Relaxed point defects in La2Si2O7 (P-1)

Each is one defect in a periodic cell, named by the atoms that it adds and removes. Nearby atoms may have rearranged, and its site needn't be the most stable one. Unless it was free, the lattice is the bulk crystal's, which may come from another functional.

Sn in place of one La atom (La15O56Si16Sn, charge -1), loosely relaxed in r2SCAN:
88
Lattice="6.691 -6.8692 0.002 6.9499 6.8785 -0.0353 0.4012 1.5871 12.4097" pbc="T T T"
O 4.823 0.738 0.19
O 11.631 0.747 0.194
O 9.473 2.266 0.545
O 6.783 -2.137 0.598
O 2.648 2.305 0.552
O 6.919 4.747 0.554
Si 8.113 5.769 1.02
Si 7.944 -1.106 1.111
Si 3.965 1.685 1.253
Si 10.779 1.684 1.268
La 11.479 -1.559 1.685
La 4.642 -1.546 1.707
O 0.519 0.16 1.794
La 7.33 -4.311 1.939
O 7.292 0.14 1.874
La 7.464 2.58 1.913
O 4.793 -4.101 2.03
O 4.929 2.792 1.961
O 9.082 4.9 2.026
O 8.955 -1.982 2.062
O 3.585 0.61 2.405
O 10.404 0.593 2.409
O 6.366 -2.394 3.589
O 6.494 4.508 3.581
O 8.873 -3.94 4.138
O 9.009 2.947 4.156
O 6.685 -5.416 4.256
O 4.184 -1.166 4.282
O 10.994 -1.162 4.279
O 6.811 1.49 4.271
La 8.675 5.468 4.348
La 8.554 -1.428 4.373
La 4.435 1.501 4.478
La 11.254 1.489 4.462
Si 5.381 -2.098 4.853
Si 5.506 4.782 4.851
Si 7.959 -4.9 5.087
Si 8.087 1.99 5.098
O 2.237 0.727 5.518
O 9.055 0.739 5.528
O 4.843 -3.378 5.654
O 4.986 3.499 5.655
O 6.359 -1.194 5.859
O 6.463 5.69 5.87
O 7.515 -4.071 6.444
O 7.669 2.78 6.494
O 9.065 -1.917 6.717
O 9.167 4.966 6.687
O 4.934 0.81 6.817
O 11.734 0.834 6.827
Si 5.904 -0.426 7.259
Si 6.024 6.466 7.269
Si 8.52 -3.224 7.497
Si 8.647 3.684 7.503
La 9.548 0.095 7.917
O 3.019 2.636 7.897
La 5.375 -3.898 8.049
La 2.748 0.117 7.965
O 7.154 0.126 8.107
O 9.854 2.749 8.05
La 5.4 2.953 8.109
O 7.296 6.996 8.087
O 5.004 -1.429 8.158
O 5.104 5.504 8.198
O 7.501 -2.865 8.707
O 7.69 3.991 8.781
O 4.011 0.805 9.875
O 10.405 1.026 9.951
O 5.274 3.694 10.332
O 9.263 5.779 10.339
O 4.946 -3.247 10.355
La 6.476 -0.891 10.431
La 6.696 5.914 10.441
O 9.041 -1.121 10.484
O 13.43 1.447 10.494
O 6.856 1.507 10.589
La 9.408 3.211 10.649
Sn 2.496 3.482 10.869
Si 3.355 -0.045 11.083
Si 10.063 -0.023 11.134
Si 5.964 -4.135 11.291
Si 6.174 2.764 11.314
O 7.141 -3.096 11.779
O 11.374 -0.626 11.836
O 4.573 -0.714 11.918
O 7.348 3.772 11.859
O 2.499 0.879 12.161
O 9.276 0.948 12.23

Sn in place of one La atom (La15O56Si16Sn, atomic moments summing to 0.8 μB), loosely relaxed in r2SCAN:
88
Lattice="6.691 -6.8692 0.002 6.9499 6.8785 -0.0353 0.4012 1.5871 12.4097" pbc="T T T"
O 4.748 0.73 0.19
O 11.626 0.72 0.161
O 9.475 2.235 0.536
O 6.817 -2.204 0.649
O 2.63 2.295 0.559
O 6.916 4.7 0.556
Si 8.071 5.747 1.052
Si 7.925 -1.106 1.154
Si 10.806 1.684 1.248
Si 3.932 1.689 1.283
La 4.676 -1.535 1.697
La 11.489 -1.549 1.665
O 7.171 0.169 1.738
O 0.429 0.113 1.821
La 7.313 -4.354 1.907
La 7.469 2.546 1.904
O 4.822 -4.072 1.965
O 4.92 2.774 1.985
O 9.092 4.903 2.017
O 8.937 -1.91 2.196
O 3.545 0.608 2.429
O 10.49 0.594 2.403
O 6.487 4.517 3.573
O 6.543 -2.41 3.682
O 9.044 2.933 4.135
O 8.952 -3.892 4.226
O 4.276 -1.206 4.228
O 6.835 1.519 4.241
O 6.736 -5.389 4.251
O 10.897 -1.303 4.255
La 8.717 5.429 4.332
Sn 8.763 -1.776 4.355
La 4.519 1.426 4.464
La 11.244 1.477 4.465
Si 5.489 4.737 4.839
Si 5.474 -2.102 4.878
Si 7.997 -4.907 5.107
Si 8.132 1.953 5.073
O 2.29 0.721 5.508
O 9.114 0.739 5.542
O 4.879 -3.396 5.635
O 5.007 3.451 5.661
O 6.408 5.704 5.839
O 6.309 -1.217 5.984
O 7.569 -4.147 6.511
O 7.707 2.776 6.464
O 9.059 -1.952 6.606
O 9.193 4.963 6.695
O 11.755 0.856 6.849
O 4.926 0.844 6.873
Si 5.897 -0.393 7.332
Si 6.024 6.467 7.264
Si 8.526 -3.196 7.49
Si 8.664 3.672 7.494
La 2.741 0.106 7.941
La 9.546 0.101 7.886
La 5.344 -3.842 8.008
La 5.498 2.974 8.025
O 7.175 0.144 8.145
O 3.039 2.776 8.094
O 9.868 2.752 8.066
O 7.318 6.952 8.075
O 5.109 5.496 8.193
O 4.986 -1.328 8.305
O 7.548 -2.843 8.742
O 7.679 3.967 8.76
O 3.65 1.032 9.962
O 10.401 1.018 9.965
O 4.961 -3.288 10.329
O 5.107 3.59 10.321
O 9.101 -1.172 10.429
O 9.252 5.729 10.368
La 6.705 5.904 10.438
La 6.572 -0.947 10.482
O 13.566 1.468 10.49
O 6.765 1.462 10.593
La 2.595 3.191 10.678
La 9.396 3.175 10.666
Si 10.077 -0.069 11.123
Si 3.273 -0.048 11.112
Si 5.976 -4.154 11.28
Si 6.101 2.73 11.306
O 7.144 -3.119 11.774
O 4.578 -0.63 11.849
O 11.41 -0.649 11.812
O 7.268 3.771 11.786
O 2.426 0.91 12.183
O 9.291 0.854 12.264

Se in place of one Si atom (La16O56SeSi15, charge +2), loosely relaxed in r2SCAN:
88
Lattice="6.691 -6.8692 0.002 6.9499 6.8785 -0.0353 0.4012 1.5871 12.4097" pbc="T T T"
O 4.821 0.702 0.245
O 11.593 0.724 0.162
O 9.45 2.272 0.542
O 6.942 4.684 0.526
O 6.787 -2.179 0.555
O 2.632 2.255 0.561
Si 8.07 5.744 1.04
Se 7.956 -1.15 1.088
Si 3.953 1.679 1.283
Si 10.753 1.657 1.251
La 4.47 -1.601 1.722
La 11.614 -1.508 1.699
O 0.356 0.06 1.821
O 7.299 0.09 1.898
La 7.485 2.689 1.914
La 7.31 -4.487 1.965
O 4.784 -4.143 2.025
O 8.978 -2.056 2.015
O 4.924 2.776 1.999
O 9.034 4.881 2.05
O 10.356 0.547 2.371
O 3.528 0.592 2.423
O 6.401 -2.344 3.547
O 6.511 4.507 3.588
O 8.882 -3.928 4.136
O 9.034 2.949 4.126
O 6.85 1.482 4.195
O 6.721 -5.43 4.277
O 4.176 -1.184 4.253
O 11.005 -1.164 4.255
La 11.253 1.482 4.445
La 8.675 5.471 4.421
La 8.588 -1.479 4.525
La 4.463 1.495 4.453
Si 5.398 -2.09 4.814
Si 5.507 4.782 4.852
Si 7.99 -4.89 5.107
Si 8.108 1.985 5.059
O 9.068 0.734 5.516
O 4.886 -3.384 5.614
O 2.276 0.751 5.555
O 4.961 3.5 5.643
O 6.344 -1.18 5.856
O 6.458 5.674 5.89
O 7.691 2.796 6.449
O 7.579 -4.051 6.479
O 9.2 4.973 6.709
O 9.08 -1.895 6.775
O 11.748 0.849 6.821
O 4.937 0.856 6.823
Si 5.914 -0.379 7.247
Si 6.039 6.487 7.278
Si 8.654 3.681 7.49
Si 8.531 -3.193 7.552
La 2.753 0.121 7.946
La 9.568 0.156 7.931
La 5.359 -3.874 7.988
La 5.472 3.01 8.019
O 7.187 0.137 8.078
O 3.029 2.742 8.115
O 9.856 2.749 8.057
O 7.319 7.02 8.086
O 5.027 -1.358 8.202
O 5.138 5.535 8.244
O 7.532 -2.894 8.799
O 7.68 3.978 8.763
O 3.699 1.017 9.977
O 10.474 1.047 9.987
O 4.988 -3.282 10.312
La 6.517 -0.978 10.33
O 5.113 3.561 10.347
O 9.105 -1.146 10.424
O 9.253 5.751 10.373
La 6.709 5.908 10.426
O 6.784 1.411 10.627
O 13.612 1.467 10.572
La 9.417 3.262 10.629
La 2.572 3.158 10.694
Si 3.303 -0.052 11.12
Si 10.142 -0.094 11.065
Si 5.982 -4.14 11.301
Si 6.125 2.702 11.314
O 7.124 -3.084 11.822
O 7.298 3.742 11.795
O 4.589 -0.684 11.853
O 11.397 -0.644 11.872
O 2.491 0.902 12.232
O 9.279 0.961 12.183

Se in place of one Si atom (La16O56SeSi15), loosely relaxed in r2SCAN:
88
Lattice="6.691 -6.8692 0.002 6.9499 6.8785 -0.0353 0.4012 1.5871 12.4097" pbc="T T T"
O 8.812 -0.185 0.088
O 4.771 0.701 0.192
O 11.572 0.789 0.178
O 2.65 2.282 0.458
O 6.834 -2.07 0.568
O 9.479 2.441 0.604
O 6.903 4.696 0.591
Si 8.059 5.759 1.067
Si 7.902 -0.959 1.177
Si 3.938 1.703 1.237
Si 10.771 1.766 1.272
La 4.705 -1.498 1.705
La 11.469 -1.471 1.698
O 0.398 0.179 1.716
La 7.357 -4.275 1.889
La 7.438 2.563 1.925
O 4.907 2.809 1.944
O 4.846 -4.053 2.004
O 8.951 -1.887 2.07
O 7.04 0.081 2.062
O 9.063 4.967 2.088
O 3.536 0.645 2.398
O 10.41 0.681 2.428
O 6.404 -2.416 3.621
O 6.519 4.518 3.566
O 8.919 -3.939 4.138
O 6.728 -5.422 4.239
O 9.049 2.959 4.179
O 4.239 -1.117 4.272
O 11.045 -1.114 4.262
O 6.828 1.551 4.306
La 8.576 -1.441 4.375
La 4.462 1.515 4.428
La 11.3 1.511 4.443
La 8.735 5.418 4.389
Si 5.543 4.814 4.834
Si 5.411 -2.073 4.855
Si 8.002 -4.912 5.067
Si 8.132 1.993 5.116
O 2.287 0.723 5.526
O 9.092 0.729 5.517
O 4.985 3.54 5.633
O 4.824 -3.337 5.651
O 6.378 -1.203 5.901
O 6.525 5.693 5.866
O 7.557 -4.106 6.445
O 7.721 2.768 6.524
O 9.081 -1.964 6.726
O 5.008 0.862 6.834
O 11.833 0.869 6.833
O 9.253 4.898 6.774
Si 5.973 -0.378 7.283
Si 6.124 6.501 7.26
Si 8.516 -3.248 7.509
Si 8.686 3.625 7.581
La 9.647 0.036 7.878
La 2.825 0.068 7.907
La 5.339 -3.811 7.977
La 5.473 3.044 7.986
O 7.256 0.088 8.12
O 3.008 2.667 8.074
O 7.401 6.995 8.093
O 5.047 -1.329 8.233
O 9.862 2.665 8.156
O 5.217 5.536 8.201
O 7.495 -2.98 8.748
O 7.673 3.945 8.811
O 9.409 -1.548 9.93
O 3.676 0.926 9.969
O 10.19 0.845 10.115
O 4.948 -3.354 10.296
O 5.096 3.522 10.293
O 9.257 5.657 10.396
La 6.774 5.87 10.42
La 6.534 -0.97 10.452
O 6.771 1.416 10.584
O 13.608 1.447 10.614
La 2.528 2.987 10.638
La 9.395 3.089 10.804
Si 3.293 -0.141 11.134
Se 9.837 -0.416 11.233
Si 5.966 -4.142 11.308
Si 6.096 2.691 11.283
O 7.121 -3.063 11.752
O 4.619 -0.698 11.848
O 11.438 -0.689 11.778
O 7.237 3.75 11.797
O 2.465 0.832 12.198

Se in place of one Si atom (La16O56SeSi15, charge -2), loosely relaxed in r2SCAN:
88
Lattice="6.691 -6.8692 0.002 6.9499 6.8785 -0.0353 0.4012 1.5871 12.4097" pbc="T T T"
O 4.751 0.771 0.122
O 11.521 0.802 0.103
O 2.626 2.297 0.518
O 9.374 2.312 0.49
O 6.854 -2.167 0.626
O 6.938 4.635 0.57
Si 8.07 5.712 1.061
Si 7.977 -1.115 1.204
Si 3.95 1.736 1.232
Si 10.726 1.789 1.189
La 4.698 -1.474 1.622
O 0.318 0.102 1.634
La 11.524 -1.417 1.703
O 7.183 0.166 1.744
La 7.25 -4.322 1.849
O 4.716 -3.932 1.835
La 7.403 2.556 1.926
O 4.914 2.846 1.922
O 9.082 4.926 2.068
O 8.974 -1.904 2.232
O 3.611 0.62 2.345
O 10.389 0.703 2.336
O 6.538 -2.398 3.636
O 6.534 4.563 3.581
O 6.208 -5.218 3.792
O 4.307 -1.223 4.041
O 8.734 -4.367 4.072
O 6.717 1.515 4.233
O 8.951 2.802 4.187
O 11.025 -1.065 4.254
La 4.374 1.391 4.473
La 11.032 1.501 4.472
La 8.906 5.269 4.455
La 8.646 -1.925 4.677
Si 5.461 -2.073 4.796
Se 0.97 1.196 4.764
Si 5.516 4.844 4.803
Si 7.991 1.854 5.12
O 4.808 3.569 5.493
O 4.749 -3.265 5.609
O 8.902 0.58 5.566
O 2.763 0.347 5.68
O 6.287 -1.041 5.817
O 6.432 5.623 5.964
O 7.435 -3.449 6.522
O 7.609 2.721 6.496
O 11.79 0.908 6.8
O 9.14 4.868 6.807
O 9.418 -1.932 7.04
O 5.121 1.009 6.988
Si 5.984 -0.331 7.286
Si 6.09 6.574 7.286
Si 8.575 3.585 7.555
Si 8.513 -3.131 7.661
La 5.434 -3.761 7.899
La 2.826 0.079 7.925
La 5.309 3.218 7.891
La 9.646 0.164 8.006
O 7.309 -0.035 8.137
O 2.915 2.62 8.117
O 9.802 2.683 8.102
O 7.382 7.097 8.062
O 5.053 -1.327 8.177
O 5.214 5.685 8.334
O 7.589 3.907 8.801
O 7.633 -2.884 9.021
O 3.686 0.998 10.005
O 10.477 1.046 10.067
O 4.989 -3.293 10.243
O 5.075 3.565 10.244
O 9.268 5.681 10.364
O 9.168 -1.147 10.475
La 6.644 -0.973 10.472
La 6.726 5.927 10.463
O 6.806 1.445 10.588
O 13.599 1.453 10.599
La 2.57 3.101 10.72
La 9.398 3.161 10.679
Si 3.302 -0.109 11.111
Si 10.124 -0.058 11.201
Si 6.096 2.73 11.221
Si 5.955 -4.129 11.264
O 7.241 3.78 11.724
O 7.108 -3.098 11.792
O 4.618 -0.698 11.809
O 11.46 -0.634 11.881
O 2.468 0.832 12.201
O 9.333 0.885 12.314

Se in place of one Si atom (La16O56SeSi15, charge -4), loosely relaxed in r2SCAN:
88
Lattice="6.691 -6.8692 0.002 6.9499 6.8785 -0.0353 0.4012 1.5871 12.4097" pbc="T T T"
O 4.791 0.746 0.081
O 11.597 0.864 0.231
O 9.438 2.437 0.392
O 2.759 2.375 0.479
O 6.921 -2.129 0.633
O 6.966 4.782 0.657
Si 1.277 -1.116 1.031
Si 7.997 -1.002 1.151
Si 4.058 1.764 1.204
Si 10.702 1.879 1.231
O 0.848 0.367 1.326
La 4.762 -1.473 1.645
O 7.135 0.249 1.659
La 11.511 -1.314 1.846
O 5.067 2.857 1.83
O 4.683 -3.864 1.938
La 7.451 -4.299 1.965
La 7.466 2.59 1.971
O 9.138 4.956 2.077
O 9.034 -1.694 2.176
O 3.719 0.623 2.292
O 10.093 0.871 2.335
O 12.59 0.634 3.005
O 6.515 -2.48 3.643
O 9.226 -3.944 3.681
O 6.498 4.552 3.703
O 4.323 -1.204 4.099
O 8.911 2.847 4.229
Se 6.965 -5.985 4.321
O 6.679 1.52 4.257
O 10.99 -1.086 4.395
La 4.196 1.472 4.453
La 11.038 1.484 4.462
La 8.875 5.336 4.48
La 8.726 -2.075 4.66
Si 5.467 -2.095 4.814
Si 5.477 4.806 4.927
Si 7.959 1.863 5.133
O 4.783 -3.315 5.616
O 2.549 0.41 5.64
O 8.919 0.632 5.591
O 4.756 3.523 5.586
O 6.33 -1.135 5.867
O 6.324 5.423 6.22
O 7.578 2.704 6.536
O 7.48 -3.711 6.597
O 9.132 4.861 6.801
O 11.725 0.847 6.88
O 5.064 0.952 6.956
O 9.351 -1.957 7.089
Si 5.944 -0.371 7.286
Si 6.019 6.528 7.409
Si 8.558 3.59 7.561
Si 8.508 -3.195 7.708
La 2.776 0.105 7.842
La 5.442 -3.806 7.922
La 5.321 3.204 7.92
La 9.595 0.148 8.013
O 9.783 2.685 8.104
O 7.319 7.098 8.146
O 5.019 -1.389 8.155
O 7.249 -0.018 8.153
O 2.943 2.622 8.232
O 5.149 5.703 8.513
O 7.579 3.929 8.806
O 7.614 -2.894 9.047
O 3.835 0.912 9.92
O 10.515 1.059 10.023
O 5.001 -3.356 10.286
O 5.083 3.547 10.258
O 9.364 5.621 10.259
O 9.213 -1.132 10.489
La 6.729 -0.952 10.484
La 6.753 5.981 10.544
O 6.932 1.517 10.58
O 13.702 1.501 10.726
La 9.39 3.151 10.66
La 2.574 3.01 10.8
Si 3.449 -0.217 11
Si 10.165 -0.016 11.185
Si 6.148 2.76 11.217
Si 6 -4.084 11.353
O 7.247 3.861 11.727
O 7.138 -3.002 11.797
O 4.743 -0.777 11.764
O 11.495 -0.531 11.915
O 2.62 0.677 12.095
O 9.325 0.973 12.229

Se in place of one Si atom (La16O56SeSi15, charge -3, atomic moments summing to 0.8 μB), relaxed in r2SCAN:
88
Lattice="6.691 -6.8692 0.002 6.9499 6.8785 -0.0353 0.4012 1.5871 12.4097" pbc="T T T"
O 4.758 0.753 0.08
O 11.538 0.813 0.116
O 2.662 2.303 0.488
O 9.393 2.322 0.486
O 6.899 -2.168 0.625
O 6.95 4.634 0.578
Si 8.089 5.709 1.06
Si 7.99 -1.064 1.158
Si 3.984 1.733 1.197
Si 10.75 1.817 1.196
La 4.749 -1.477 1.623
O 0.356 0.112 1.614
La 11.545 -1.384 1.724
O 7.161 0.195 1.701
O 4.738 -3.897 1.816
La 7.355 -4.325 1.943
La 7.402 2.554 1.934
O 4.968 2.841 1.852
O 9.088 4.909 2.067
O 9.04 -1.773 2.166
O 3.641 0.6 2.29
O 10.398 0.742 2.348
O 6.547 -2.42 3.636
O 6.543 4.554 3.635
O 6.114 -5.313 3.706
O 9.047 -4.067 3.77
O 4.317 -1.228 4.034
O 6.652 1.512 4.241
O 8.904 2.769 4.181
O 11.068 -1.032 4.281
La 4.23 1.441 4.435
La 11.001 1.495 4.505
La 8.927 5.241 4.462
La 8.727 -2.03 4.643
Si 5.472 -2.075 4.793
Se 0.773 0.993 4.787
Si 5.506 4.822 4.841
Si 7.933 1.83 5.122
O 4.743 3.552 5.474
O 4.75 -3.275 5.599
O 8.872 0.589 5.595
O 2.696 0.313 5.687
O 6.272 -1.06 5.836
O 6.339 5.463 6.131
O 7.427 -3.498 6.546
O 7.571 2.712 6.498
O 11.756 0.874 6.839
O 9.128 4.844 6.814
O 5.088 1.006 7.003
O 9.442 -1.961 7.078
Si 5.95 -0.337 7.288
Si 6.051 6.547 7.353
Si 8.542 3.57 7.558
Si 8.508 -3.15 7.669
La 5.267 3.263 7.85
La 5.43 -3.767 7.897
La 2.804 0.068 7.916
La 9.602 0.146 8.026
O 7.275 -0.055 8.145
O 2.899 2.595 8.136
O 9.771 2.665 8.099
O 7.355 7.071 8.109
O 5.019 -1.345 8.174
O 5.168 5.718 8.447
O 7.561 3.904 8.801
O 7.631 -2.886 9.029
O 3.688 0.981 9.996
O 10.505 1.063 10.039
O 5.074 3.546 10.222
O 5.014 -3.301 10.25
O 9.278 5.667 10.365
O 9.179 -1.128 10.46
La 6.656 -0.981 10.483
La 6.723 5.926 10.489
O 6.826 1.435 10.566
O 13.632 1.457 10.63
La 2.575 3.077 10.725
La 9.4 3.159 10.681
Si 3.318 -0.124 11.104
Si 10.132 -0.028 11.177
Si 6.108 2.719 11.189
Si 5.983 -4.122 11.284
O 7.243 3.78 11.698
O 7.134 -3.086 11.8
O 4.636 -0.71 11.799
O 11.45 -0.594 11.895
O 2.491 0.811 12.2
O 9.304 0.945 12.238

Se in place of one Si atom (La16O56SeSi15, charge -1, atomic moments summing to 0.8 μB), loosely relaxed in r2SCAN:
88
Lattice="6.691 -6.8692 0.002 6.9499 6.8785 -0.0353 0.4012 1.5871 12.4097" pbc="T T T"
O 8.679 -0.147 0.004
O 4.823 0.711 0.214
O 11.606 0.813 0.208
O 2.667 2.275 0.444
O 6.855 -2.106 0.55
O 9.493 2.444 0.585
O 7.065 4.621 0.652
Si 7.937 -1.001 1.132
Si 8.155 5.747 1.094
Si 3.956 1.714 1.233
Si 10.776 1.78 1.28
La 4.74 -1.488 1.709
La 11.609 -1.424 1.748
O 0.426 0.14 1.725
La 7.349 -4.282 1.864
La 7.457 2.479 1.891
O 4.934 2.812 1.938
O 4.847 -4.039 2.015
O 9.013 -1.896 2.018
O 7.089 -0.011 2.12
O 2.239 -1.862 2.159
O 3.549 0.665 2.396
O 10.389 0.694 2.43
O 6.399 -2.441 3.625
O 6.525 4.507 3.613
O 8.889 -3.962 4.108
O 6.692 -5.45 4.198
O 9.028 2.935 4.168
La 8.549 -1.412 4.31
O 4.236 -1.114 4.262
O 11.042 -1.112 4.309
O 6.795 1.543 4.299
La 4.432 1.527 4.43
La 8.74 5.381 4.4
La 11.269 1.504 4.452
Si 5.396 -2.081 4.845
Si 5.537 4.806 4.875
Si 7.963 -4.937 5.028
Si 8.098 1.985 5.111
O 2.248 0.702 5.506
O 9.054 0.723 5.51
O 4.787 -3.338 5.636
O 4.973 3.53 5.666
O 6.339 -1.195 5.888
O 6.52 5.69 5.898
O 7.508 -4.148 6.403
O 7.689 2.788 6.502
O 8.989 -1.975 6.684
O 11.787 0.847 6.841
O 4.906 0.852 6.808
O 9.253 4.889 6.798
Si 5.901 -0.368 7.254
Si 6.061 6.473 7.289
Si 8.442 -3.265 7.465
Si 8.643 3.623 7.585
La 9.563 0.002 7.911
La 2.765 0.075 7.936
La 5.276 -3.834 7.968
O 7.166 0.181 8.056
O 2.958 2.693 8.06
La 5.457 3 8.05
O 7.33 6.982 8.134
O 5 -1.325 8.216
O 9.79 2.634 8.173
O 5.144 5.48 8.182
O 7.386 -3.058 8.683
O 7.633 3.959 8.805
O 8.9 -1.387 9.842
O 3.671 0.989 9.95
O 10.401 0.751 10.074
O 11.864 3.457 10.262
O 5.025 3.596 10.342
La 6.593 -0.899 10.405
O 9.295 5.698 10.373
O 6.706 1.512 10.48
La 6.839 5.915 10.481
O 13.735 1.515 10.648
La 2.437 3.067 10.604
La 9.387 3.002 10.797
Si 3.326 -0.093 11.118
Se 10.171 -0.601 11.167
Si 5.973 -4.13 11.319
Si 6.07 2.749 11.271
O 7.088 -3.012 11.764
O 4.644 -0.654 11.837
O 7.236 3.774 11.783
O 11.792 -0.389 11.951
O 2.511 0.863 12.208

Se in place of one Si atom (La16O56SeSi15, charge +1, atomic moments summing to 0.9 μB), loosely relaxed in r2SCAN:
88
Lattice="6.691 -6.8692 0.002 6.9499 6.8785 -0.0353 0.4012 1.5871 12.4097" pbc="T T T"
O 4.777 0.702 0.199
O 11.567 0.734 0.162
O 2.644 2.286 0.465
O 6.83 -2.125 0.555
O 9.449 2.314 0.567
O 6.899 4.681 0.572
Si 8.048 5.742 1.062
Si 7.895 -1.057 1.182
Si 3.93 1.695 1.242
Si 10.767 1.707 1.258
La 4.656 -1.528 1.708
La 11.552 -1.489 1.788
O 0.373 0.122 1.776
La 7.338 -4.327 1.899
La 7.439 2.565 1.925
O 4.818 -4.086 1.98
O 8.982 -1.925 2.046
O 7.148 0.106 1.985
O 4.904 2.793 1.958
O 9.067 4.927 2.049
O 3.514 0.63 2.394
O 10.406 0.625 2.416
O 6.392 -2.396 3.587
O 6.505 4.503 3.593
O 8.91 -3.923 4.147
O 9.037 2.958 4.156
O 6.72 -5.408 4.252
O 4.219 -1.131 4.263
O 11.038 -1.128 4.292
O 6.826 1.526 4.285
La 8.567 -1.435 4.378
La 4.458 1.509 4.423
La 11.289 1.523 4.435
La 8.724 5.438 4.363
Si 5.405 -2.073 4.839
Si 5.534 4.797 4.872
Si 7.996 -4.897 5.077
Si 8.121 1.995 5.096
O 2.278 0.734 5.529
O 9.091 0.74 5.51
O 4.843 -3.345 5.643
O 4.98 3.521 5.665
O 6.369 -1.197 5.884
O 6.511 5.684 5.892
O 7.571 -4.093 6.467
O 7.717 2.778 6.503
O 9.085 -1.932 6.731
O 9.249 4.923 6.737
O 4.981 0.857 6.828
O 11.809 0.869 6.833
Si 5.959 -0.377 7.265
Si 6.094 6.5 7.274
Si 8.533 -3.221 7.516
Si 8.684 3.651 7.54
La 9.602 0.09 7.842
La 2.807 0.085 7.899
La 5.364 -3.819 7.965
La 5.49 3.01 8.012
O 7.24 0.113 8.094
O 3.028 2.707 8.092
O 9.865 2.698 8.132
O 7.376 6.996 8.101
O 5.051 -1.335 8.227
O 5.182 5.549 8.231
O 7.529 -2.936 8.769
O 7.692 3.975 8.792
O 3.664 0.953 9.967
O 9.186 -1.355 10.106
O 10.337 0.929 10.082
O 4.947 -3.326 10.3
O 5.072 3.568 10.316
La 6.489 -0.973 10.429
O 9.239 5.688 10.389
La 6.772 5.884 10.401
O 6.722 1.428 10.546
O 13.578 1.449 10.561
La 2.523 3.014 10.661
La 9.391 3.22 10.707
Si 3.27 -0.103 11.132
Se 9.918 -0.22 11.244
Si 5.953 -4.156 11.299
Si 6.082 2.704 11.278
O 7.111 -3.097 11.767
O 11.426 -0.668 11.84
O 7.255 3.737 11.772
O 4.572 -0.695 11.858
O 2.428 0.866 12.191
O 9.212 1.227 12.365

Hf in place of one La atom (HfLa15O56Si16, charge +1), loosely relaxed in r2SCAN:
88
Lattice="6.691 -6.8692 0.002 6.9499 6.8785 -0.0353 0.4012 1.5871 12.4097" pbc="T T T"
O 11.649 0.742 0.177
O 4.716 0.772 0.199
O 6.904 4.721 0.537
O 9.485 2.225 0.562
O 2.624 2.364 0.56
O 6.841 -2.211 0.737
Si 8.066 5.755 1.038
Si 7.921 -1.073 1.213
Si 3.911 1.736 1.293
Si 10.834 1.71 1.266
La 4.647 -1.473 1.641
La 11.472 -1.53 1.653
O 7.114 0.215 1.689
O 0.434 0.118 1.818
La 7.312 -4.369 1.878
La 7.441 2.57 1.859
O 4.833 -4.021 1.984
O 4.897 2.818 1.996
O 9.087 4.9 2.001
O 8.921 -1.725 2.366
O 10.58 0.614 2.434
O 3.497 0.657 2.435
O 6.511 4.548 3.557
O 6.82 -2.26 3.875
O 6.782 1.555 4.148
O 6.76 -5.275 4.207
O 4.373 -1.217 4.161
O 9.105 2.812 4.165
O 10.842 -1.421 4.27
La 8.752 5.393 4.302
O 9.008 -3.8 4.362
Hf 8.782 -1.692 4.448
La 4.503 1.444 4.472
La 11.297 1.514 4.462
Si 5.512 4.73 4.827
Si 5.567 -2.042 4.904
Si 8.121 1.796 4.979
Si 8.016 -4.879 5.117
O 8.934 0.368 5.208
O 2.262 0.694 5.468
O 4.967 -3.355 5.619
O 5.125 3.436 5.681
O 6.37 5.778 5.791
O 6.334 -1.12 6.024
O 8.979 -1.975 6.534
O 7.848 2.493 6.471
O 7.569 -4.21 6.563
O 9.135 4.883 6.633
O 11.664 0.863 6.836
O 4.865 0.846 6.901
Si 5.952 6.472 7.24
Si 5.851 -0.369 7.383
Si 8.673 3.574 7.45
Si 8.514 -3.202 7.492
La 2.688 0.068 7.924
La 9.495 0.112 7.929
La 5.356 -3.854 8.04
La 5.49 2.941 8.036
O 9.906 2.737 8.082
O 3.049 2.818 8.095
O 7.247 6.947 8.059
O 7.127 0.167 8.208
O 5.035 5.492 8.153
O 4.946 -1.348 8.31
O 7.55 -2.805 8.734
O 7.666 3.9 8.689
O 3.613 1.031 9.922
O 10.36 1.022 9.979
O 4.959 -3.273 10.342
O 5.115 3.589 10.317
O 9.09 -1.159 10.415
O 9.221 5.733 10.35
La 6.675 5.918 10.429
La 6.562 -0.954 10.493
O 13.548 1.483 10.467
O 6.762 1.447 10.661
La 2.612 3.207 10.671
La 9.408 3.197 10.681
Si 10.062 -0.071 11.142
Si 3.249 -0.04 11.083
Si 5.98 -4.144 11.283
Si 6.099 2.741 11.323
O 7.158 -3.114 11.769
O 11.41 -0.654 11.799
O 4.559 -0.616 11.823
O 7.265 3.795 11.775
O 2.426 0.922 12.172
O 9.317 0.82 12.328
